Relaxed crystal structures

ZnNi(BO3)2 (R-3), relaxed in r2SCAN+U:
{"group": "R-3", "cell": {"a": 4.536, "c": 14.332}, "sites": [["Zn", "3a", 0, 0, 0], ["Ni", "3b", 0, 0, 0.5], ["B", "6c", 0, 0, 0.2396], ["O", "18f", -0.0208, 0.2917, 0.7564]]}

ZnNi(BO3)2 (R-3), relaxed in r2SCAN:
{"group": "R-3", "cell": {"a": 4.536, "c": 14.334}, "sites": [["Zn", "3a", 0, 0, 0], ["Ni", "3b", 0, 0, 0.5], ["B", "6c", 0, 0, 0.2396], ["O", "18f", -0.021, 0.2916, 0.7564]]}
